Relaxed point defects in NaSiTaO5 (C2/c)

Each is one defect in a periodic cell, named by the atoms that it adds and removes. Nearby atoms may have rearranged, and its site needn't be the most stable one. Unless it was free, the lattice is the bulk crystal's, which may come from another functional.

Ta in place of one O atom (Na10O49Si10Ta11, charge +7), loosely relaxed in r2SCAN:
80
Lattice="6.5435 4.3263 -6.6514 7.0481 4.3263 6.6099 10.1937 -4.3263 -0.0311" pbc="T T T"
Si 12.676 1.554 -5.054
Na 8.914 2.889 -4.77
O 13.559 0.452 -4.228
O 11.708 2.481 -4.098
O 9.946 4.866 -3.995
Ta 11.725 4.37 -3.533
Ta 15.096 -0.289 -3.304
O 15.639 1.682 -3.161
O 10.183 -0.621 -2.813
Ta 15.581 3.434 -2.652
O 6.764 3.691 -2.741
O 8.638 1.739 -2.578
O 13.636 3.879 -2.601
O 12.067 6.13 -2.602
Na 10.989 1.373 -1.975
Na 14.376 6.02 -1.878
Si 11.045 -1.574 -1.828
Si 7.579 2.653 -1.76
O 17.34 3.617 -1.831
O 7.539 -0.721 -1.721
O 14.318 -0.641 -1.71
Na 17.933 1.355 -1.695
O 11.508 3.589 -1.56
Si 11.09 7 -1.647
Na 4.062 1.404 -1.349
O 10.023 -2.567 -0.965
O 6.534 1.789 -0.86
Si 13.205 3.524 -0.92
O 16.641 6.119 -0.899
O 11.773 -0.563 -0.766
O 8.529 3.646 -0.802
O 14.987 3.843 -0.761
O 10.117 5.974 -0.839
O 22.07 3.713 -0.685
O 4.975 -0.636 -0.599
O 13.202 1.931 -0.582
Ta 6.788 -0.045 -0.109
Ta 10.215 4.116 -0.121
Ta 13.501 0.077 0.016
Ta 17.002 4.45 0.112
O 12.535 4.592 0.312
O 8.567 0.592 0.504
O 15.297 0.515 0.625
O 17.123 2.547 0.582
O 18.789 4.94 0.562
O 13.968 6.816 0.6
O 7.137 -1.825 0.744
O 13.674 -1.802 0.774
Na 9.976 -1.224 0.842
O 10.473 2.4 0.833
O 1.518 0.615 0.884
Na 19.755 2.836 1.288
Si 16.204 1.551 1.517
Na 6.113 2.896 1.538
O 9.812 4.925 1.544
Si 13.036 5.792 1.45
O 6.082 0.626 1.643
Si 9.295 1.539 1.582
O 16.15 5.005 1.61
Si 12.717 -2.743 1.69
O 12.626 0.567 1.694
Na 12.613 2.837 2.12
O 11.924 6.79 2.184
O 17.239 0.627 2.38
O 15.188 2.444 2.436
O 8.379 2.556 2.441
O 13.672 4.864 2.595
O 11.761 -1.836 2.653
O 9.847 0.346 2.692
Ta 8.805 4.427 3.089
Ta 15.412 4.206 3.286
Ta 12.172 -0.055 3.388
O 10.478 3.754 3.911
O 19.167 1.841 3.956
O 13.803 -0.617 4.095
O 12.153 1.71 4.165
O 8.001 3.779 4.825
Si 11.17 2.757 4.986
Na 14.675 1.411 5.068
Ta 7.183 4.247 6.331

Ta in place of one O atom (Na10O49Si10Ta11, charge -1), loosely relaxed in r2SCAN:
80
Lattice="6.5435 4.3263 -6.6514 7.0481 4.3263 6.6099 10.1937 -4.3263 -0.0311" pbc="T T T"
Na 9.394 2.883 -5.12
O 15.999 0.584 -5.001
Si 12.564 1.584 -5.018
O 11.556 2.533 -4.145
O 4.582 2.605 -4.142
O 13.4 0.65 -3.982
O 10.024 4.871 -4.011
Ta 8.376 0.004 -3.312
Ta 15.152 0.142 -3.265
Ta 11.861 4.339 -3.334
O 10.165 -0.651 -2.693
O 6.755 3.793 -2.663
O 13.571 3.768 -2.575
O 12.009 6.199 -2.589
O 8.627 1.84 -2.527
O 15.34 1.863 -2.374
Na 14.681 5.792 -2.12
O 17.558 3.673 -1.863
Na 11.007 1.441 -1.779
Si 10.956 -1.609 -1.663
O 7.572 -0.708 -1.678
O 14.375 -0.677 -1.712
Na 4.138 1.465 -1.661
Si 7.587 2.787 -1.701
Si 21.193 2.776 -1.718
O 10.995 3.719 -1.688
Na 17.71 1.474 -1.552
Si 14.336 2.856 -1.364
O 13.197 1.655 -0.972
O 16.794 6.257 -0.876
O 9.949 -2.577 -0.801
O 6.578 1.848 -0.823
O 9.996 6.154 -0.814
O 5.011 -0.489 -0.724
O 22.016 3.733 -0.699
O 8.402 3.779 -0.686
O 11.749 -0.649 -0.629
Ta 16.951 4.36 -0.15
Ta 6.812 0.014 -0.061
Ta 13.555 -0.01 -0.06
Ta 10.192 4.322 -0.067
Ta 13.625 8.591 -0.023
O 15.387 0.556 0.527
O 8.628 0.567 0.557
O 18.841 4.931 0.585
O 13.85 -1.879 0.727
O 1.821 0.499 0.661
O 10.43 2.51 0.735
O 17.363 2.454 0.656
Ta 14.533 4.365 0.72
O 12.031 4.837 0.692
O 7.059 -1.796 0.781
O 13.819 6.675 0.77
Na 9.483 -1.465 1.473
Si 16.239 1.596 1.456
O 12.821 0.62 1.624
Si 2.657 1.514 1.64
Si 9.399 1.563 1.569
Na 5.967 2.869 1.576
Na 19.556 2.92 1.569
O 9.431 4.968 1.622
O 6.085 0.624 1.651
O 16.324 4.991 1.662
Si 12.649 5.965 1.73
Na 12.344 2.828 2.01
O 15.155 2.6 2.189
O 11.816 -1.847 2.442
O 8.371 2.51 2.425
O 17.015 0.616 2.541
O 10.23 0.598 2.572
O 13.519 5.012 2.74
Ta 8.596 4.356 3.245
Ta 12.004 -0.04 3.26
O 10.45 3.762 3.84
O 13.762 -0.55 4.009
O 12.267 1.816 4.075
O 19.05 1.784 4.099
Si 11.26 2.814 4.901
O 7.855 3.671 4.933
Na 14.439 1.405 5.248

Ta in place of one O atom (Na10O49Si10Ta11, charge +2, atomic moments summing to 0.7 μB), loosely relaxed in r2SCAN:
80
Lattice="6.5435 4.3263 -6.6514 7.0481 4.3263 6.6099 10.1937 -4.3263 -0.0311" pbc="T T T"
Na 9.278 2.84 -5.128
O 15.964 0.599 -5.035
Si 12.517 1.564 -5
O 4.666 2.51 -4.123
O 11.496 2.51 -4.142
O 13.369 0.584 -4.022
O 9.991 4.916 -3.986
Ta 15.141 0.074 -3.355
Ta 11.771 4.325 -3.349
Ta 8.417 -0.012 -3.235
O 13.577 3.76 -2.782
O 10.155 -0.615 -2.681
O 6.726 3.747 -2.698
O 15.394 1.873 -2.57
O 12.033 6.175 -2.59
O 8.585 1.796 -2.53
Na 14.454 5.869 -2.068
Na 17.811 1.439 -1.829
O 17.6 3.647 -1.85
Si 11.068 -1.527 -1.652
O 7.513 -0.691 -1.73
O 14.349 -0.51 -1.686
Si 7.54 2.772 -1.698
Si 21.217 2.782 -1.739
Si 14.514 2.96 -1.693
O 11.033 3.703 -1.682
Na 4.168 1.521 -1.629
Na 10.901 1.49 -1.64
O 6.538 1.805 -0.852
O 16.688 6.133 -0.852
O 22.051 3.79 -0.771
O 10.042 6.159 -0.799
O 10.074 -2.463 -0.749
O 11.856 -0.43 -0.738
O 8.404 3.783 -0.743
O 4.945 -0.563 -0.63
O 13.65 2.105 -0.497
Ta 17.018 4.267 -0.163
Ta 10.155 4.325 -0.08
Ta 0.043 0.007 -0.006
Ta 6.736 0.004 -0.001
Ta 13.66 0.039 0.03
O 15.506 0.433 0.614
O 8.545 0.544 0.602
O 17.379 2.429 0.64
O 12.12 4.79 0.582
O 18.727 4.892 0.645
O 1.836 0.511 0.667
O 10.367 2.491 0.687
Ta 14.41 3.917 0.669
O 13.821 6.757 0.747
O 6.986 -1.833 0.755
O 13.803 -1.786 0.759
Si 16.326 1.526 1.493
Na 19.63 2.874 1.549
Na 9.424 -1.463 1.555
O 5.994 0.639 1.622
O 12.818 0.714 1.645
Si 2.616 1.546 1.65
Si 9.358 1.56 1.579
O 9.538 4.942 1.643
O 16.068 4.896 1.551
Si 12.724 5.929 1.637
Na 6.016 2.864 1.778
O 15.193 2.555 2.156
Na 12.034 2.941 2.216
O 11.771 -1.821 2.44
O 8.372 2.538 2.452
O 13.606 4.841 2.546
O 10.241 0.616 2.567
O 17.098 0.653 2.624
Ta 12.013 -0.012 3.238
Ta 8.668 4.372 3.291
O 10.47 3.723 3.899
O 13.755 -0.583 3.971
O 19.127 1.848 4.092
O 12.235 1.765 4.182
O 7.904 3.727 4.943
Si 11.198 2.746 4.99
Na 14.415 1.406 5.211

Ta in place of one O atom (Na10O49Si10Ta11, charge +4, atomic moments summing to 0.8 μB), loosely relaxed in r2SCAN:
80
Lattice="6.5435 4.3263 -6.6514 7.0481 4.3263 6.6099 10.1937 -4.3263 -0.0311" pbc="T T T"
O 15.915 0.654 -5.057
Na 9.13 2.805 -5.1
Si 12.584 1.595 -4.964
O 4.696 2.487 -4.123
O 11.52 2.515 -4.143
O 13.378 0.59 -3.977
O 9.983 4.9 -3.959
Ta 15.18 0.064 -3.387
Ta 11.755 4.34 -3.34
Ta 8.448 -0.028 -3.218
O 10.205 -0.602 -2.767
O 6.764 3.74 -2.767
O 13.619 3.8 -2.739
O 8.611 1.801 -2.613
O 15.486 1.867 -2.594
O 12.029 6.18 -2.595
Na 14.441 5.889 -2.034
Na 17.82 1.472 -1.935
Si 7.546 2.758 -1.757
Si 14.564 2.91 -1.768
O 17.604 3.7 -1.793
Si 11.084 -1.529 -1.699
O 7.576 -0.683 -1.747
O 14.404 -0.495 -1.674
Na 4.198 1.518 -1.662
Si 21.219 2.791 -1.734
O 11.083 3.706 -1.653
Na 10.968 1.49 -1.649
O 6.567 1.783 -0.91
O 10.068 -2.433 -0.801
O 11.857 -0.437 -0.767
O 8.387 3.782 -0.785
O 22.044 3.809 -0.778
O 10.087 6.142 -0.768
O 16.722 6.149 -0.747
O 4.982 -0.548 -0.615
O 13.654 2.093 -0.586
Ta 10.215 -4.279 -0.053
Ta 10.087 4.295 -0.109
Ta 17.163 4.327 -0.105
Ta 13.645 -0.063 0.023
Ta 6.748 0.028 0.026
O 8.556 0.549 0.6
O 17.115 2.467 0.568
O 12.313 4.706 0.589
O 7.016 -1.826 0.749
O 15.429 0.39 0.709
O 1.803 0.519 0.691
O 10.364 2.481 0.663
Ta 14.084 3.69 0.677
O 18.796 4.864 0.672
O 13.783 -1.835 0.759
O 13.826 6.879 0.784
O 15.827 4.699 1.329
Na 9.488 -1.431 1.492
Si 16.219 1.515 1.548
O 6.018 0.652 1.639
O 12.791 0.73 1.618
Si 9.358 1.563 1.581
Si 12.814 5.967 1.646
Si 2.589 1.527 1.68
Na 19.71 2.838 1.702
O 9.624 4.905 1.651
Na 6.035 2.873 1.858
O 15.06 2.547 2.202
Na 11.829 3.007 2.335
O 8.378 2.558 2.445
O 11.774 -1.81 2.475
O 13.638 4.819 2.533
O 10.242 0.641 2.59
O 17.12 0.732 2.624
Ta 12.031 0.026 3.214
Ta 8.668 4.375 3.301
O 13.739 -0.585 3.982
O 10.436 3.727 3.975
O 19.163 1.865 4.054
O 12.218 1.775 4.215
O 7.883 3.75 4.927
Si 11.203 2.764 5.042
Na 14.438 1.422 5.189

Ta in place of one O atom (Na10O49Si10Ta11, charge +6, atomic moments summing to 0.8 μB), loosely relaxed in r2SCAN:
80
Lattice="6.5435 4.3263 -6.6514 7.0481 4.3263 6.6099 10.1937 -4.3263 -0.0311" pbc="T T T"
Si 12.633 1.53 -5.065
Na 8.961 2.879 -4.806
O 13.495 0.417 -4.231
O 11.684 2.473 -4.107
O 9.95 4.86 -4.001
Ta 11.74 4.363 -3.522
Ta 15.07 -0.29 -3.327
O 15.649 1.626 -3.309
O 10.19 -0.624 -2.8
O 6.738 3.653 -2.756
Ta 15.556 3.362 -2.672
O 8.649 1.744 -2.582
O 13.568 3.895 -2.578
O 12.036 6.148 -2.61
Na 10.989 1.373 -1.954
Na 14.393 5.998 -1.956
Si 11.039 -1.579 -1.803
Si 7.578 2.65 -1.769
O 17.395 3.671 -1.835
O 7.574 -0.706 -1.709
O 14.309 -0.619 -1.716
Na 17.922 1.375 -1.747
Si 11.065 7.019 -1.65
O 11.465 3.591 -1.546
Na 4.085 1.426 -1.328
O 10.013 -2.571 -0.944
Si 13.199 3.543 -0.919
O 16.666 6.155 -0.891
O 6.566 1.782 -0.838
O 8.51 3.666 -0.821
O 14.955 3.874 -0.754
O 10.106 5.988 -0.827
O 11.769 -0.569 -0.744
O 22.073 3.713 -0.683
O 4.996 -0.603 -0.594
O 13.196 1.941 -0.594
Ta 6.826 -0.057 -0.086
Ta 10.194 4.124 -0.124
Ta 13.497 0.091 0.03
Ta 16.961 4.436 0.057
O 12.509 4.596 0.326
O 18.747 4.925 0.549
O 8.593 0.549 0.579
O 15.306 0.513 0.622
O 17.121 2.537 0.575
O 13.967 6.817 0.623
O 7.102 -1.863 0.723
O 13.698 -1.8 0.767
O 10.467 2.414 0.82
Na 9.966 -1.283 0.923
O 1.541 0.622 0.863
Na 19.698 2.831 1.266
Si 16.211 1.545 1.516
Na 6.115 2.885 1.54
Si 13.024 5.787 1.457
O 6.087 0.622 1.648
Si 9.357 1.508 1.632
O 9.793 4.931 1.551
O 16.141 4.988 1.598
Si 12.737 -2.739 1.686
O 12.649 0.589 1.684
Na 12.617 2.842 2.109
O 11.897 6.775 2.17
O 17.241 0.616 2.383
O 15.2 2.438 2.444
O 8.415 2.541 2.461
O 11.788 -1.823 2.635
O 13.668 4.863 2.603
O 10.026 0.405 2.726
Ta 8.812 4.419 3.1
Ta 15.425 4.21 3.273
Ta 12.124 -0.018 3.392
O 10.492 3.777 3.921
O 19.157 1.828 3.985
O 13.77 -0.595 4.123
O 12.212 1.766 4.166
O 7.989 3.759 4.827
Si 11.204 2.779 4.99
Na 14.653 1.414 5.065
Ta 7.186 4.234 6.338

Ta in place of one Na atom (Na9O50Si10Ta11, charge +4), loosely relaxed in r2SCAN:
80
Lattice="6.5435 4.3263 -6.6514 7.0481 4.3263 6.6099 10.1937 -4.3263 -0.0311" pbc="T T T"
O 15.942 0.771 -5.031
Si 12.618 1.553 -4.973
Na 9.222 2.84 -4.925
O 4.723 2.503 -4.201
O 11.605 2.542 -4.166
O 13.357 0.473 -4.001
O 9.925 5.012 -4
Ta 11.735 4.407 -3.377
Ta 15.106 -0.149 -3.342
Ta 8.375 -0.001 -3.324
O 15.376 2.114 -3.083
O 6.747 3.801 -2.682
O 13.544 3.926 -2.744
O 10.091 -0.596 -2.59
O 8.62 1.85 -2.601
O 12.02 6.182 -2.545
O 11.858 -2.561 -2.328
Na 11.116 1.485 -1.95
Si 14.433 2.891 -1.886
Na 14.445 5.808 -1.804
O 7.577 -0.676 -1.657
O 14.454 -0.652 -1.69
Si 7.627 2.801 -1.726
Si 21.184 2.757 -1.692
O 10.988 3.707 -1.715
O 17.853 3.668 -1.726
Si 10.966 -1.45 -1.536
Na 17.814 1.45 -1.412
Na 3.923 1.453 -1.375
O 13.541 1.81 -1.06
O 15.335 3.746 -0.856
O 16.7 6.134 -0.862
O 6.668 1.805 -0.808
O 21.963 3.866 -0.759
O 11.858 -0.369 -0.745
O 8.437 3.759 -0.696
O 10.029 6.131 -0.749
O 5.067 -0.734 -0.627
O 9.997 -2.181 -0.328
Ta 6.732 0.037 -0.09
Ta 13.62 8.506 -0.066
Ta 13.621 0.116 -0.028
Ta 10.234 4.237 -0.037
Ta 17.029 4.352 -0.041
O 18.854 5.011 0.522
O 1.788 0.467 0.615
O 15.409 0.59 0.616
O 13.723 -1.783 0.704
O 8.661 0.254 0.731
O 17.272 2.521 0.746
O 12.004 4.779 0.664
O 10.395 2.386 0.779
O 13.781 6.8 0.762
O 7.337 -1.81 1.05
Na 19.655 2.855 1.355
Ta 9.365 -1.599 1.611
O 12.794 0.65 1.615
O 5.994 0.65 1.583
Si 2.535 1.556 1.569
Si 16.238 1.585 1.608
O 16.233 4.907 1.612
Si 12.795 5.8 1.63
Si 9.395 1.461 1.656
Na 5.931 2.899 1.733
O 9.432 4.919 1.656
Na 12.79 2.867 1.784
O 11.489 -1.813 2.2
O 10.098 0.193 2.534
O 15.195 2.504 2.475
O 17.044 0.569 2.6
O 8.469 2.417 2.582
O 13.627 4.892 2.668
Ta 12.059 -0.036 3.309
Ta 8.632 4.378 3.271
O 13.776 -0.673 3.869
O 12.068 1.801 3.938
O 10.376 3.864 4.074
Na 14.686 1.432 4.633
Si 11.165 2.754 4.944
O 7.726 3.696 4.937

Ta in place of one Na atom (Na9O50Si10Ta11, charge +3, atomic moments summing to 0.8 μB), loosely relaxed in r2SCAN:
80
Lattice="6.5435 4.3263 -6.6514 7.0481 4.3263 6.6099 10.1937 -4.3263 -0.0311" pbc="T T T"
O 15.954 0.794 -5.026
Si 12.602 1.559 -4.997
Na 9.191 2.853 -4.917
O 4.725 2.536 -4.204
O 11.586 2.534 -4.165
O 13.357 0.495 -4.019
O 9.958 4.989 -3.997
Ta 11.758 4.385 -3.377
Ta 15.116 -0.097 -3.332
Ta 8.373 0.005 -3.334
O 15.4 2.011 -2.921
O 6.744 3.771 -2.674
O 13.562 3.876 -2.745
O 10.107 -0.589 -2.627
O 8.63 1.842 -2.583
O 12.034 6.168 -2.539
Na 11.12 1.469 -1.946
Si 14.424 2.849 -1.839
Na 14.425 5.806 -1.791
O 7.568 -0.656 -1.677
O 14.434 -0.622 -1.691
Si 21.195 2.749 -1.694
Si 7.624 2.784 -1.709
O 11.003 3.696 -1.71
O 17.846 3.674 -1.712
Si 10.961 -1.489 -1.586
Na 17.77 1.442 -1.471
Na 3.955 1.464 -1.405
O 13.477 1.822 -0.996
O 16.693 6.133 -0.878
O 6.672 1.796 -0.789
O 15.297 3.749 -0.814
O 10.017 6.127 -0.771
O 11.837 -0.427 -0.737
O 8.44 3.762 -0.699
O 21.971 3.839 -0.747
O 5.045 -0.714 -0.635
O 9.972 -2.295 -0.491
Ta 6.735 -0.002 -0.075
Ta 13.623 8.564 -0.078
Ta 13.592 0.103 -0.018
Ta 10.24 4.247 -0.047
Ta 17.007 4.349 -0.041
O 18.82 4.991 0.533
O 1.805 0.488 0.629
O 15.391 0.585 0.615
O 13.752 -1.788 0.715
O 8.659 0.285 0.73
O 17.253 2.516 0.744
O 12 4.814 0.663
O 10.404 2.408 0.787
O 13.791 6.837 0.765
O 7.249 -1.818 0.944
Na 19.666 2.862 1.365
Ta 9.382 -1.572 1.623
O 6.001 0.646 1.592
O 12.785 0.652 1.624
Si 2.563 1.56 1.594
Si 16.222 1.579 1.605
O 9.425 4.928 1.636
O 16.221 4.927 1.607
Si 12.799 5.844 1.624
Si 9.401 1.472 1.656
Na 5.946 2.888 1.704
Na 12.774 2.878 1.79
O 11.578 -1.822 2.296
O 15.187 2.503 2.477
O 10.119 0.243 2.552
O 17.035 0.564 2.594
O 8.455 2.428 2.566
O 13.629 4.916 2.654
Ta 12.066 -0.049 3.32
Ta 8.634 4.377 3.255
O 13.798 -0.659 3.881
O 12.09 1.804 3.953
O 10.382 3.853 4.045
O 18.95 1.783 4.202
Na 14.731 1.446 4.712
Si 11.166 2.751 4.934
O 7.745 3.718 4.932

Ta in place of one Si atom (Na10O50Si9Ta11, charge +1), relaxed in r2SCAN:
80
Lattice="6.5435 4.3263 -6.6514 7.0481 4.3263 6.6099 10.1937 -4.3263 -0.0311" pbc="T T T"
Ta 6.578 4.342 -6.614
O 15.98 0.605 -4.99
Si 12.558 1.539 -5.007
Na 9.18 2.869 -4.982
O 4.753 2.505 -4.099
O 11.561 2.492 -4.127
O 13.407 0.571 -4.016
O 10.043 4.887 -4.039
Ta 11.816 4.332 -3.368
Ta 15.178 0.001 -3.326
O 10.119 -0.569 -2.679
O 13.595 3.782 -2.699
O 15.423 1.83 -2.554
O 6.771 3.789 -2.604
O 8.593 1.823 -2.55
O 12.051 6.153 -2.549
Na 11.058 1.491 -1.862
Si 10.95 -1.521 -1.662
O 7.496 -0.651 -1.742
O 14.35 -0.623 -1.694
Na 4.159 1.474 -1.745
Na 17.73 1.455 -1.661
Si 7.592 2.755 -1.657
Si 14.401 2.778 -1.702
Si 21.246 2.783 -1.722
O 10.978 3.737 -1.719
O 17.872 3.678 -1.658
Na 14.31 5.802 -1.517
O 16.729 6.116 -0.872
O 9.967 6.193 -0.867
O 9.958 -2.483 -0.791
O 6.556 1.801 -0.821
O 13.368 1.84 -0.847
O 4.896 -0.548 -0.745
O 11.771 -0.51 -0.694
O 15.215 3.758 -0.695
O 22.033 3.762 -0.702
O 8.453 3.673 -0.613
Ta 6.672 -0.058 -0.112
Ta 10.229 4.412 -0.071
Ta 13.567 0.019 -0.039
Ta 16.999 4.311 -0.043
O 8.595 0.396 0.458
O 15.354 0.556 0.634
O 18.768 4.86 0.646
O 12 4.981 0.572
O 6.982 -1.853 0.715
O 1.816 0.57 0.663
O 17.217 2.479 0.74
O 10.671 2.583 0.72
O 13.825 -1.807 0.75
O 13.868 6.846 0.784
Na 12.9 2.879 1.538
O 6.063 0.604 1.612
O 12.738 0.618 1.621
Ta 9.399 1.571 1.622
Si 16.168 1.575 1.604
Na 19.619 2.869 1.606
O 9.397 4.932 1.622
O 16.207 4.959 1.608
Si 12.82 5.913 1.624
Na 9.379 -1.537 1.652
Si 2.645 1.554 1.654
Na 5.892 2.866 1.681
O 15.139 2.527 2.433
O 11.836 -1.856 2.532
O 8.118 2.582 2.509
O 13.612 4.883 2.593
O 16.976 0.628 2.655
O 10.199 0.393 2.79
Ta 15.398 4.338 3.249
Ta 12.125 -0.054 3.338
Ta 8.556 4.412 3.31
O 10.339 3.647 3.824
O 13.919 -0.538 3.909
O 12.239 1.797 4.071
O 19.039 1.864 4.081
Na 14.72 1.466 4.945
Si 11.168 2.725 4.88
O 7.867 3.728 4.975

Si in place of one O atom (Na10O49Si11Ta10, charge +2), loosely relaxed in r2SCAN:
80
Lattice="6.5435 4.3263 -6.6514 7.0481 4.3263 6.6099 10.1937 -4.3263 -0.0311" pbc="T T T"
O 16.019 0.661 -5.086
Si 12.608 1.558 -5.011
Na 8.884 2.93 -4.717
O 13.519 0.576 -4.071
O 11.652 2.501 -4.076
O 9.937 4.914 -4.054
Ta 15.291 -0.141 -3.542
Ta 11.729 4.355 -3.333
Ta 8.367 -0.056 -3.235
O 6.87 3.612 -2.803
O 10.189 -0.594 -2.72
O 11.893 6.22 -2.614
O 8.641 1.739 -2.416
O 13.432 3.954 -2.421
Na 18.621 1.119 -2.327
Si 16.017 2.254 -2.29
O 17.232 3.302 -1.868
O 14.496 -0.375 -1.752
Na 10.981 1.466 -1.766
O 10.816 3.721 -1.754
Na 14.485 5.868 -1.824
Si 11.038 -1.569 -1.741
O 7.56 -0.673 -1.651
Na 4.162 1.496 -1.681
Si 21.133 2.77 -1.662
Si 7.583 2.708 -1.636
Si 14.163 3.083 -1.258
O 10.017 -2.503 -0.87
O 16.724 6.077 -0.915
O 11.857 -0.545 -0.764
O 6.48 1.808 -0.834
O 21.987 3.816 -0.764
O 4.979 -0.612 -0.686
O 10.015 6.121 -0.712
O 13.2 1.946 -0.598
O 8.368 3.737 -0.649
O 14.944 4.084 -0.237
Ta 13.622 0.035 -0.101
Ta 6.721 0.004 -0.004
Ta 10.205 4.245 0.007
Ta 16.892 4.432 0.165
O 13.849 -1.81 0.648
O 1.833 0.518 0.554
O 8.527 0.589 0.577
O 15.358 0.619 0.622
O 12.024 4.758 0.61
O 18.775 4.913 0.6
O 7.048 -1.82 0.746
O 13.809 6.813 0.697
O 10.426 2.45 0.8
O 17.174 2.583 0.788
Na 9.504 -1.443 1.114
Si 2.634 1.549 1.515
Na 19.601 2.847 1.461
Si 12.865 5.787 1.543
Si 9.349 1.526 1.615
Si 16.199 1.579 1.636
Na 6.039 2.876 1.633
O 9.419 4.955 1.614
O 12.797 0.545 1.663
O 6 0.619 1.663
Na 12.795 2.812 1.756
O 16.32 5.087 1.759
O 11.782 -1.85 2.349
O 11.816 6.727 2.423
O 8.368 2.489 2.491
O 15.167 2.491 2.513
O 10.129 0.461 2.586
O 17.047 0.574 2.585
O 13.711 4.876 2.582
Ta 11.949 -0.041 3.184
Ta 8.644 4.339 3.241
O 10.41 3.739 3.919
O 19.122 1.816 4.034
O 13.537 -0.645 4.131
O 12.17 1.723 4.081
Si 11.197 2.738 4.923
O 7.826 3.698 4.889
Na 14.486 1.431 5
Ta 7.081 4.3 6.516

Si in place of one O atom (Na10O49Si11Ta10, charge +4), loosely relaxed in r2SCAN:
80
Lattice="6.5435 4.3263 -6.6514 7.0481 4.3263 6.6099 10.1937 -4.3263 -0.0311" pbc="T T T"
Na 9.167 2.87 -5.217
O 15.784 0.566 -5.08
Si 12.657 1.737 -4.949
O 11.416 2.573 -4.344
O 9.901 4.885 -4.053
O 4.894 2.415 -3.993
O 13.45 1.105 -3.642
Ta 15.452 -0.042 -3.316
Ta 11.611 4.319 -3.341
Ta 8.564 0.013 -3.127
O 13.488 3.661 -2.834
O 6.994 3.816 -2.754
O 10.28 -0.617 -2.712
O 11.956 6.126 -2.604
O 8.668 1.821 -2.542
O 15.518 1.782 -2.495
Si 13.943 2.193 -2.378
Na 14.338 5.665 -1.995
O 7.604 -0.649 -1.759
O 14.399 -0.626 -1.79
Si 21.134 2.762 -1.773
Na 4.131 1.458 -1.66
Na 17.8 1.538 -1.7
Si 7.652 2.789 -1.657
O 10.924 3.673 -1.708
O 17.777 3.772 -1.723
Si 11.048 -1.646 -1.644
Na 10.919 1.446 -1.241
O 13.248 1.686 -1.017
O 6.555 1.836 -0.952
O 9.913 -2.527 -0.876
O 9.891 6.15 -0.907
O 5.056 -0.487 -0.764
O 21.963 3.716 -0.753
O 16.999 6.133 -0.669
O 11.803 -0.64 -0.637
O 8.375 3.779 -0.633
Ta 13.632 -0.038 -0.086
Ta 6.736 0.127 0.043
Ta 10.141 4.398 -0.028
Ta 17.51 4.359 -0.006
O 15.417 0.534 0.548
O 8.594 0.612 0.532
O 1.704 0.592 0.614
O 17.279 2.509 0.631
O 11.91 4.962 0.602
O 13.817 -1.838 0.73
O 7.07 -1.742 0.721
O 13.861 6.84 0.738
O 10.386 2.554 0.761
O 19.172 4.742 0.812
Si 14.759 3.943 0.888
Na 9.502 -1.456 1.404
O 16.158 4.834 1.44
Si 16.267 1.534 1.486
Si 12.818 5.903 1.538
O 5.982 0.686 1.624
O 12.838 0.702 1.559
Si 2.555 1.564 1.596
Si 9.373 1.578 1.593
O 9.385 4.97 1.646
Na 5.857 2.913 1.871
Na 19.784 2.814 2.03
Na 12.235 2.915 2.021
O 15.18 2.673 2.119
O 13.82 4.709 2.219
O 11.752 -1.792 2.433
O 8.321 2.488 2.461
O 10.241 0.6 2.571
O 17.012 0.666 2.616
Ta 12.049 0.026 3.148
Ta 8.596 4.272 3.28
O 13.789 -0.557 3.881
O 10.378 3.655 3.923
O 12.291 1.817 4.073
O 19.109 1.756 4.097
Si 11.29 2.771 4.938
O 7.785 3.628 4.914
Na 14.521 1.435 5.144
Ta 7 4.298 6.536

Si in place of one O atom (Na10O49Si11Ta10, charge +6), loosely relaxed in r2SCAN:
80
Lattice="6.5435 4.3263 -6.6514 7.0481 4.3263 6.6099 10.1937 -4.3263 -0.0311" pbc="T T T"
Si 12.664 1.53 -5.022
O 15.974 0.643 -4.945
Na 8.962 2.864 -4.851
O 13.455 0.443 -4.102
O 11.651 2.48 -4.134
O 9.973 4.893 -3.991
Ta 15.159 -0.402 -3.581
Ta 11.715 4.361 -3.535
O 10.198 -0.641 -2.788
O 6.758 3.668 -2.731
O 13.907 3.687 -2.725
O 8.649 1.735 -2.598
O 12.034 6.124 -2.62
Si 15.521 4.027 -2.396
Na 11.003 1.39 -1.99
O 17.008 3.483 -1.927
Si 11.079 -1.536 -1.75
O 14.448 -0.442 -1.771
Si 7.61 2.663 -1.759
O 7.602 -0.746 -1.682
Na 17.865 1.341 -1.618
O 11.66 3.583 -1.612
Na 14.098 6.2 -1.616
Si 11.046 6.992 -1.647
Na 4.088 1.44 -1.405
Si 13.271 3.514 -0.968
O 6.58 1.767 -0.861
O 16.667 6.095 -0.915
O 10.083 -2.448 -0.797
O 11.868 -0.46 -0.819
O 8.599 3.622 -0.822
O 22.066 3.724 -0.771
O 14.922 4.207 -0.793
O 10.164 5.929 -0.789
O 5.01 -0.659 -0.661
O 13.373 1.991 -0.471
Ta 6.79 -0.051 -0.095
Ta 13.624 0.062 -0.102
Ta 10.223 -4.254 -0.025
Ta 10.244 4.121 -0.005
Ta 17.023 4.433 0.102
O 12.509 4.538 0.337
O 8.549 0.563 0.597
O 17.108 2.54 0.58
O 18.807 4.898 0.559
O 13.752 -1.792 0.725
O 1.817 0.493 0.685
O 15.368 0.472 0.676
O 13.91 6.816 0.668
O 7.103 -1.852 0.753
O 10.436 2.371 0.929
Na 9.477 -1.456 1.178
Si 13.034 5.709 1.454
O 6.065 0.618 1.633
Si 2.576 1.563 1.62
Si 16.203 1.551 1.55
Na 19.504 2.768 1.571
Na 6.074 2.891 1.619
O 9.664 4.864 1.569
O 16.208 4.97 1.615
O 12.642 0.486 1.69
Si 9.215 1.557 1.671
Na 12.717 2.726 2.061
O 11.816 6.572 2.217
O 15.169 2.463 2.422
O 11.71 -1.913 2.511
O 17.214 0.693 2.477
O 8.266 2.575 2.489
O 13.699 4.814 2.603
O 9.692 0.447 2.91
Ta 12.042 -0.14 3.288
Ta 15.437 4.194 3.321
Ta 8.693 4.385 3.291
O 10.453 3.726 3.907
O 19.185 1.875 4.004
O 13.62 -0.732 4.13
O 12.121 1.635 4.131
Si 11.188 2.727 4.944
O 7.895 3.907 4.939
Na 14.544 1.363 5.052
